Relaxed structures: amorphous In20Si16Se64

A learned potential made each cell by melting and quenching, and DFT then relaxed it at 0 K.

A cell of the glass, with its volume free (20 In, 64 Se and 16 Si atoms), relaxed in r2SCAN+rVV10:
100
Lattice="14.4932 0 0 0 14.4932 0 0 0 14.4932" pbc="T T T"
Se 0.436 13.955 0.135
In 2.357 1.351 0.197
Se 8.565 1.444 0.437
Se 6.512 5.979 0.422
Se 6.583 12.735 0.4
Se 9.974 4.722 0.548
Se 2.583 5.477 0.491
In 4.664 3.939 0.823
Se 11.145 8.902 0.939
Se 10.596 12.556 1.002
Se 13.619 4.642 1.741
In 6.41 0.555 1.895
Se 0.366 8.522 2.048
Se 7.487 9.333 2.041
Si 1.33 4.532 2.135
In 8.301 11.793 2.22
In 10.072 0.312 2.304
Se 2.019 2.41 2.541
In 7.952 4.804 2.522
Si 12.639 8.582 2.554
Se 5.9 3.182 2.983
Se 12.142 1.519 3.241
Se 4.227 14.161 3.182
Se 0.904 12.094 3.618
Se 12.228 10.654 3.724
Se 8.12 13.866 3.809
Se 9.231 6.609 3.994
Si 0.294 7.338 4.009
Si 8.374 8.716 3.996
Se 12.522 6.962 4.144
Se 1.658 5.544 4.226
Se 8.888 2.889 4.347
Se 9.905 10.304 4.79
Si 10.99 2.246 5.045
Si 14.285 10.684 5.049
Si 4.323 0.37 5.32
Si 1.094 13.263 5.617
Se 0.222 0.866 5.732
Se 0.87 8.782 5.705
Se 6.952 9.321 5.671
Se 3.354 2.507 5.752
Se 6.292 5.329 5.989
Se 11.751 4.093 6.217
In 8.97 4.749 6.327
Se 6.291 0.594 6.404
Se 3.207 13.164 6.452
Se 10.73 0.614 6.586
Se 14.163 11.98 6.881
Si 1.693 1.785 7.239
In 5.72 3.011 7.165
Se 11.703 9.321 7.257
In 7.038 7.414 7.513
Se 3.421 6.705 7.674
Se 0.652 3.653 7.985
Se 9.52 6.771 8.073
In 11.046 2.524 8.337
Se 8.293 3.071 8.399
Se 13.407 6.314 8.5
Se 11.126 12.603 8.625
Si 12.908 8.463 8.915
Se 2.431 0.662 9.048
Se 7.572 10.289 9.042
In 1.307 6.922 9.188
In 10.144 10.31 9.195
Se 0.448 9.486 9.38
Si 4.316 5.762 9.529
Se 4.809 3.519 9.642
Se 12.922 0.829 9.861
In 8.683 5.178 10.043
Se 6.253 6.858 10.011
In 2.161 3.104 10.051
Se 11.231 4.159 10.409
Se 2.924 11.269 10.533
Si 11.35 13.778 10.463
Se 11.691 8.926 10.885
Se 1.186 12.784 11.128
Se 6.11 13.087 11.14
Se 9.338 0.204 11.212
Se 2.658 5.79 11.161
Si 7.235 11.049 11.165
In 13.701 10.634 11.477
In 10.13 2.534 12.143
Si 4.536 11.741 12.077
Se 7.682 3.67 12.176
Se 5.601 9.755 12.169
Se 9.157 11.112 12.3
Se 12.225 12.743 12.316
Se 9.087 7.066 12.358
In 13.626 0.649 12.453
Se 1.09 2.544 12.521
Se 13.366 6.321 12.51
Si 1.379 12.235 13.392
Si 8.284 5.352 13.615
In 13.782 4.133 13.726
Se 0.408 10.243 13.733
In 8.796 13.445 13.679
Se 11.998 2.076 13.915
In 11.286 6.823 13.902
Se 4.802 1.679 13.976
Se 3.551 12.427 14.028

A cell of the glass, with its volume free (20 In, 64 Se and 16 Si atoms), relaxed in r2SCAN+rVV10:
100
Lattice="14.3849 0 0 0 14.3849 0 0 0 14.3849" pbc="T T T"
Si 7.04 10.9 0.145
Se 13.266 4.828 0.18
Se 14.285 12.676 0.152
Se 2.703 5.285 0.32
Se 10.758 7.129 0.312
In 2.404 7.954 0.357
Si 12.996 7.042 0.613
Si 10.054 9.294 0.69
Se 3.48 13.437 0.744
Se 11.145 0.061 0.949
Si 3.713 11.061 0.962
Se 8.325 12.401 1.24
Se 6.111 4.108 1.705
In 0.794 4.426 1.919
Se 5.663 10.447 1.913
Se 2.09 9.93 2.019
In 1.139 13.937 2.049
Si 7.889 2.653 2.068
Se 9.903 3.667 2.418
Se 0.066 1.889 2.539
Se 13.81 7.957 2.478
Se 9.877 9.854 2.87
Se 4.491 7.018 3.169
Si 6.175 5.522 3.48
Se 8.028 6.857 3.468
Se 7.375 1.095 3.575
In 11.55 8.2 3.88
Si 9.402 5.16 4.065
Se 1.134 12.544 4.194
Se 0.901 4.968 4.44
Se 3.564 1.111 4.827
In 1.275 2.346 4.844
Se 11.421 5.788 4.794
Se 4.691 12.067 4.868
In 2.851 6.716 5.135
Se 8.899 12.883 5.094
Si 2.856 13.416 5.333
Se 11.432 2.183 5.418
Se 6.045 4.456 5.509
Se 1.81 9.108 5.595
In 8.922 1.338 5.705
Se 12.308 9.813 5.83
Se 8.369 4.215 5.977
Se 12.785 13.218 6.143
In 6.642 12.971 6.412
Se 6.121 8.888 6.566
In 10.592 11.675 6.576
Si 12.731 1.021 6.788
In 3.855 10.345 6.917
Se 6.485 1.119 7.039
Se 0.376 1.848 7.22
Se 2.953 5.832 7.543
Se 9.454 7.527 7.538
Se 2.496 12.745 7.545
Se 13.484 6.627 7.754
In 1.256 8.14 8.026
In 14.303 12.329 8.115
In 11.855 8.797 8.311
In 4.984 7.343 8.44
In 7.921 9.597 8.502
Se 9.723 0.65 8.647
Se 6.279 11.965 8.774
Se 10.555 4.466 8.917
Se 10.165 10.951 9.019
Se 12.049 1.066 9.09
Se 6.274 5.178 9.146
Se 3.325 9.221 9.318
Se 14.069 10.044 9.299
In 6.065 0.182 9.446
Si 9.649 6.478 9.555
In 12.941 5.699 10.15
Se 13.157 13.67 10.095
Se 3.612 0.226 10.229
In 9.486 2.672 10.506
Si 7.554 6.393 10.561
Se 6.811 8.548 10.631
Se 13.989 3.524 10.937
Se 3.209 3.852 10.871
Se 11.185 7.581 10.862
Se 7.157 1.804 11.135
Se 0.576 7.222 11.555
Si 3.252 1.724 11.878
Se 2.303 11.601 11.91
In 5.63 3.819 12.034
Se 9.541 13.565 12.313
In 1.2 4.814 12.519
Se 11.073 2.558 12.551
Se 7.559 5.439 12.62
Se 1.221 0.923 12.661
Se 5.965 11.746 12.68
Se 4.14 8.377 12.861
Si 4.005 10.614 13.099
Si 1.78 13.224 13.45
Se 14.308 8.388 13.515
Si 9.878 1.029 13.678
Se 4.496 2.107 13.704
Se 8.1 8.982 13.938
Se 11.41 10.771 13.949
Si 10.154 12.653 14.295
Se 7.803 1.721 14.376

A cell of the glass, with its volume free (20 In, 64 Se and 16 Si atoms), relaxed in r2SCAN+rVV10:
100
Lattice="14.3738 0 0 0 14.3738 0 0 0 14.3738" pbc="T T T"
Se 1.156 0.382 0.436
Se 2.183 10.814 0.416
Se 9.103 11.462 0.532
In 14.269 12.178 0.51
Se 4.839 1.748 0.585
In 13.027 7.934 0.677
Si 6.369 3.447 0.835
In 13.289 1.816 0.978
Si 6.92 11.707 1.032
Se 12.227 10.436 1.075
Se 13.986 4.204 1.649
Se 5.999 9.663 1.552
Se 11.472 0.213 1.784
Se 5.27 5.101 2.005
Se 0.768 7.542 2.21
Se 7.973 2.966 2.423
Se 9.454 7.942 2.408
Si 2.265 11.408 2.591
Se 7.249 13.142 2.763
Se 3.498 13.362 2.865
Se 11.623 7.452 3.155
Se 0.235 12.156 3.285
In 12.755 10.027 3.622
Si 5.199 10.241 3.622
Si 6.377 4.013 3.719
Si 13.801 4.078 3.869
Se 3.026 9.698 3.95
Si 5.346 12.548 3.9
In 11.17 1.282 4.077
Se 0.948 2.381 4.474
Se 11.671 3.768 4.555
Se 5.216 2.281 4.672
In 8.901 8.973 4.704
Se 0.06 6.111 4.754
Se 10.454 11.165 4.893
Se 8.699 1.002 4.961
Se 7.363 5.365 5.254
Se 6.249 9.04 5.28
Se 12.82 14.105 5.482
In 3.121 3.324 5.781
Se 5.527 13.271 6.031
Se 13.577 9.559 6.083
In 8.387 3.216 6.256
Si 11.42 9.907 6.598
In 0.287 1.125 6.845
Se 3.585 5.661 6.846
Se 13.787 5.333 6.944
Se 10.024 8.13 6.907
In 5.573 10.965 7.113
Se 1.622 13.309 7.505
In 11.614 13.625 7.678
Se 10.596 3.174 7.774
Se 9.092 14.156 7.795
Se 3.195 10.007 7.876
Se 2.247 2.423 8.119
In 1.452 4.906 8.538
Se 7.024 2.805 8.56
Se 11.588 11.104 8.607
In 5.243 4.831 8.806
In 11.747 5.528 8.8
Se 7.233 10.136 8.928
In 9.097 11.901 9.026
Se 6.449 7.026 9.23
Se 13.198 0.509 9.345
Si 9.085 3.492 9.492
In 4.25 8.183 9.535
Si 0.778 13.642 9.565
Se 4.48 13.096 9.656
Si 3.093 11.307 9.849
Se 12.314 7.821 9.898
Se 9.306 5.671 9.955
Se 13.649 4.2 10.162
Se 2.03 6.94 10.215
Se 0.913 11.521 10.499
Se 4.021 3.845 10.91
In 6.141 11.587 11.003
Se 1.775 0.656 11.141
Se 9.792 2.115 11.164
Se 6.189 1.075 11.536
Se 4.038 9.965 11.517
Se 8.57 12.51 11.575
Si 3.059 5.61 11.89
In 13.703 6.233 11.875
In 10.564 7.803 11.88
Se 8.107 8.727 12.326
Se 11.412 10.304 12.33
Si 7.972 2.159 12.507
Se 13.138 13.065 12.671
Si 0.126 0.507 12.751
Se 13.06 2.258 12.763
Se 0.19 8.557 12.835
Si 9.255 10.614 12.776
Se 1.385 4.872 13.245
Se 4.346 6.926 13.231
Se 7.407 4.243 13.307
Se 11.619 6.126 13.627
Si 6.203 0.4 13.717
Se 5.43 12.59 13.821
Se 8.411 0.727 14.238
In 1.999 7.36 14.327

A cell of the glass, with its volume free (20 In, 64 Se and 16 Si atoms), relaxed in r2SCAN+rVV10:
100
Lattice="14.3052 0 0 0 14.3052 0 0 0 14.3052" pbc="T T T"
Se 3.833 0.699 0.211
In 1.346 13.405 0.187
Se 12.709 5.399 0.427
Se 11.336 8.963 0.501
Se 0.416 1.484 0.558
Se 11.193 1.873 0.598
Se 9.023 4.944 0.842
Se 2.352 4.474 0.951
Se 3.69 7.941 1.065
In 13.671 10.403 1.108
In 7.431 0.076 1.338
Si 2.385 2.216 1.321
Si 11.102 4.064 1.287
Si 6.959 10.588 1.338
Se 6.186 2.539 1.485
Si 12.312 7.272 1.743
Se 8.669 11.996 1.745
Se 1.828 11.395 1.759
Se 4.858 13.538 1.839
Se 7.752 8.499 1.914
Se 0.164 7.918 2.222
Si 11.041 1.598 2.874
In 8.052 3.566 2.945
In 10.246 9.474 2.93
Se 5.222 10.678 2.881
Se 5.005 5.508 3.054
Si 2.941 4.494 3.174
Se 8.904 1.058 3.503
Se 2.996 2.213 3.502
Se 12.452 11.052 3.525
Se 11.349 3.755 3.564
Se 11.046 7.004 3.582
Se 12.609 0.181 3.685
In 6.68 9.049 4.397
Se 1.368 5.486 4.45
In 14.005 9.219 4.491
In 5.146 12.861 4.545
Se 2.375 9.198 4.918
Se 2.435 12.834 5.043
Se 8.007 4.914 5.104
Si 5.799 5.339 5.19
Se 8.983 9.98 5.289
Si 12.049 0.013 5.926
Se 5.086 0.796 6.022
Se 5.637 7.434 6.153
Si 3.15 10.886 6.205
In 2.954 6.394 6.279
Se 10.074 13.279 6.304
Se 4.404 4.161 6.492
Se 5.398 11.032 6.486
Si 3.005 0.03 6.747
Se 12.944 8.222 6.683
Se 1.662 1.847 6.791
Se 13.706 13.099 6.933
Se 12.313 1.997 7.028
In 10.271 8.421 6.963
Se 8.685 2.177 7.565
Si 14.158 0.859 7.859
Se 13.802 4.807 8.029
Se 9.57 6.143 7.976
Si 9.433 0.122 8.23
Se 2.221 11.035 8.265
In 6.445 1.229 8.354
Se 2.137 7.64 8.379
Se 10.614 10.388 8.734
Se 3.108 13.195 8.742
Se 7.57 13.174 8.923
In 13.163 9.495 9.019
Se 5.653 5.831 9.375
Si 0.793 6.136 9.39
In 11.596 5.799 9.594
Se 7.375 9.362 9.632
Se 10.874 0.107 9.955
Se 4.717 2.106 9.992
Se 0.171 0.837 10.079
Se 13.659 11.713 10.189
In 13.946 3.349 10.354
In 7.907 6.559 10.494
Se 13.522 7.409 10.557
Si 9.46 9.616 10.566
Si 5.798 4.008 10.661
Se 1.758 4.819 10.932
Se 8.093 3.756 11.023
Se 11.613 3.882 11.291
In 8.932 13.385 11.316
Se 10.188 7.645 11.442
Se 3.746 8.62 11.538
In 6.224 9.334 11.981
Si 0.186 11.299 12.236
Se 9.489 11.033 12.322
Se 2.313 12.235 12.29
Se 4.802 4.119 12.761
Se 7.555 0.538 13.049
Se 7.186 7.18 13.069
Se 0.376 9.213 13.091
In 4.582 6.748 13.268
In 7.415 3.258 13.547
Se 13.138 12.487 13.69
Se 5.799 11.192 13.75
In 2.939 9.934 13.858

A cell of the glass, with its volume free (20 In, 64 Se and 16 Si atoms), relaxed in r2SCAN+rVV10:
100
Lattice="14.1772 0 0 0 14.1772 0 0 0 14.1772" pbc="T T T"
Se 6.393 4.335 0.013
In 2.625 9.106 0.221
Se 5.395 0.61 0.4
Se 13.007 6.062 0.55
Se 5.227 8.584 0.519
In 4.635 6.024 0.888
Se 3.402 11.779 0.913
Se 1.277 0.839 1.082
Se 10.041 11.691 1.348
Se 11.737 2.313 1.413
Si 0.858 6.573 1.518
Se 8.576 6.78 1.828
Si 11.941 10.372 1.924
In 11.977 13.882 1.872
In 11.202 6.776 2.316
Se 1.243 8.638 2.403
Se 13.649 11.88 2.465
In 4.042 14.111 2.569
In 13.411 3.732 2.889
Se 1.472 4.951 2.964
Se 7.681 2.917 3.173
In 5.189 8.652 3.16
Se 4.154 2.512 3.495
Se 4.867 6.086 3.592
Se 11.57 8.988 3.617
In 10.188 2.582 3.725
Se 6.384 13.35 3.688
Se 7.497 9.775 3.817
Se 10.223 14.114 3.875
In 7.429 5.368 4.035
Se 2.067 13.303 4.007
Se 11.467 4.966 4.195
Se 3.915 10.51 4.448
Si 6.029 11.352 4.657
In 2.169 1.517 4.932
Se 13.769 2.105 5
In 6.071 1.73 5.211
Se 8.882 6.72 5.68
Se 0.2 9.886 5.907
Se 10.706 11.242 6.363
In 10.93 14.005 6.429
In 7.382 8.65 6.473
Se 10.498 2.606 6.592
Se 2.73 4.294 6.648
Se 13.516 13.453 6.597
Se 7.841 0.315 6.777
Se 6.722 3.805 6.834
Se 3.798 0.838 6.938
Se 0.737 5.549 6.924
Se 6.713 11.317 6.881
Se 4.781 7.829 6.96
Si 12.984 11.313 6.964
In 13.226 3.558 7.201
Se 11.865 7.149 7.283
Si 8.334 2.375 7.513
In 4.405 10.361 7.766
In 14.054 8.43 8.024
Si 2.907 2.518 8.151
Se 2.44 11.874 8.326
Se 0.789 1.713 8.68
Se 8.836 9.075 8.909
Si 10.464 7.41 9.018
In 10.404 11.223 9.04
Se 13.001 10.692 9.247
Se 10.844 13.86 9.345
Se 9.034 5.666 9.384
In 4.161 7.4 9.501
Se 12.208 3.783 9.628
Se 8.335 2.456 9.821
Se 4.29 2.472 9.919
Se 1.634 8.126 9.916
Se 7.298 12.825 9.981
Si 8.87 0.325 10.289
Si 0.031 3.147 10.35
Se 5.143 9.702 10.358
Se 1.406 4.935 10.511
In 2.651 10.616 10.566
Se 11.463 7.551 11.074
Si 3.381 4.09 11.227
Se 4.892 5.772 11.364
Si 9.582 6.302 11.515
Se 4.057 13.144 11.51
Se 1.844 13.985 11.75
Se 9.694 10.813 11.886
Si 8.041 12.454 12.105
Se 13.759 2.234 12.389
Se 7.905 7.496 12.5
Se 8.907 0.315 12.605
Se 1.045 10.31 12.643
Se 9.883 4.632 13.047
Si 1.629 1.635 13.189
Se 12.455 13.246 13.22
Se 3.322 3.117 13.313
Se 6.628 11.383 13.489
Si 11.178 11.394 13.548
Si 4.847 12.852 13.681
Se 2.265 6.421 13.854
Si 8.121 5.772 13.993
Se 12.238 9.43 14.036
In 0.823 12.545 14.174

A cell of the glass, with its volume free (20 In, 64 Se and 16 Si atoms), relaxed in r2SCAN+rVV10:
100
Lattice="14.3222 0 0 0 14.3222 0 0 0 14.3222" pbc="T T T"
Se 13.184 5.533 0.026
Se 1.151 9.147 0.002
Se 9.487 10.457 0.262
Se 5.772 4.138 0.404
Se 9.884 3.016 0.56
Si 10.801 12.295 0.564
Se 13.561 1.312 0.746
Se 12.959 11.808 0.666
In 1.432 6.493 0.882
In 7.233 11.617 1.213
Se 3.858 7.257 1.796
In 11.199 1.336 1.935
Se 10.442 7.367 1.912
Si 4.365 13.099 1.933
Se 1.633 3.973 2.048
Se 6.458 13.96 2.033
Si 12.332 6.1 2.08
Se 4.575 10.763 2.173
Se 10.03 13.343 2.442
In 4.131 4.699 2.558
Se 14.083 7.311 2.979
Se 2.685 14.022 3.138
Se 7.795 5.316 3.232
Se 7.66 10.005 3.46
Se 11.634 4.627 3.695
Si 9.909 6.142 3.77
Se 5.44 2.664 3.974
Se 1.389 10.036 3.997
Se 11.938 10.368 3.959
In 0.956 5.274 4.252
Si 5.592 10.63 4.319
Se 11.978 1.354 4.538
Se 0 1.643 4.584
In 11.826 12.996 4.642
Si 7.169 3.902 4.885
Se 3.425 5.793 5
In 2.582 12.159 5.015
Se 4.915 8.699 5.331
In 9.562 10.311 5.275
Si 13.885 10.354 5.31
Se 5.28 12.441 5.523
Se 8.85 2.626 5.696
Se 9.585 7.257 5.697
Se 9.411 13.056 5.765
Se 14.058 12.541 6.046
In 3.961 3.527 6.088
Si 0.217 2.718 6.614
Se 14.241 4.936 6.582
Se 13.858 8.701 6.85
Se 6.342 4.618 6.988
Se 2.308 1.873 7.103
Si 4.064 9.255 7.389
In 11.446 8.14 7.494
Se 2.393 10.849 7.538
Si 7.498 2.603 7.593
Se 5.997 0.933 7.694
Se 9.498 9.876 7.821
Se 12.809 1.945 7.942
In 10.027 12.492 8.202
Se 3.364 7.25 8.253
Se 5.662 10.051 8.842
Se 8.678 2.72 9.489
Se 11.732 6.564 9.527
Se 12.197 12.862 9.483
Se 8 12.553 9.852
Si 13.766 2.343 9.977
In 7.104 0.689 10.074
Se 1.184 0.917 10.166
In 4.994 7.859 10.151
In 3.208 10.937 10.156
Se 4.148 3.397 10.365
Se 0.439 4.34 10.407
Se 1.052 9.192 10.569
Se 4.154 13.344 10.604
Se 11.652 10.881 10.662
Se 8.776 8.749 10.909
Si 2.071 2.829 11.074
Se 6.325 5.947 11.279
Si 10.76 7.52 11.318
Se 12.028 1.903 11.418
In 9.333 11.487 11.943
Se 0.537 12.618 11.895
Se 4.208 9.355 12.258
Si 7.964 7.152 12.381
Si 2.127 8.436 12.427
Se 9.766 5.778 12.477
Se 2.484 6.157 12.641
In 13.679 10.428 12.551
Si 5.142 13.22 12.633
Se 6.485 0.809 12.687
In 4.636 2.754 12.858
Se 6.58 11.483 12.929
Se 11.95 8.467 12.962
In 13.052 13.984 13.054
Se 10.331 13.739 13.16
Se 2.121 2.477 13.31
In 12.191 3.183 13.737
In 4.964 6.505 13.823
Se 3.439 13.217 14.143
Se 7.15 7.907 14.308
